Relaxed crystal structures

Pb3TiO5 (P4mm), relaxed in r2SCAN:
{"group": "P4mm", "cell": {"a": 3.908, "c": 10.074}, "sites": [["O", "2c", 0.5, 0, 0], ["Ti", "1b", 0.5, 0.5, 0.0632], ["O", "1b", 0.5, 0.5, 0.2262], ["Pb", "1a", 0, 0, 0.3706], ["O", "2c", 0.5, 0, 0.5037], ["Pb", "1b", 0.5, 0.5, 0.6129], ["Pb", "1a", 0, 0, 0.8667]]}
